Relaxed crystal structures

ZnPtO2 (P42/mmc), relaxed in r2SCAN:
{"group": "P4_2/mmc", "cell": {"a": 3.23, "c": 9.524}, "sites": [["Pt", "2a", 0, 0, 0], ["Zn", "2f", 0.5, 0.5, 0.25], ["O", "4i", 0, 0.5, 0.1346]]}

ZnPt2O3 (I-4m2), relaxed in r2SCAN:
{"group": "I-4m2", "cell": {"a": 3.191, "c": 14.833}, "sites": [["Zn", "2a", 0, 0, 0], ["Pt", "4e", 0, 0, 0.3366], ["O", "4f", 0, 0.5, 0.0757], ["O", "2c", 0, 0.5, 0.25]]}

ZnTeO4 (Cmmm), relaxed in r2SCAN:
{"group": "Cmmm", "cell": {"a": 6.353, "b": 6.973, "c": 3.066}, "sites": [["Zn", "2a", 0, 0, 0], ["Te", "2c", 0.5, 0, 0.5], ["O", "4h", 0.2066, 0, 0.5], ["O", "4i", 0, 0.3177, 0]]}
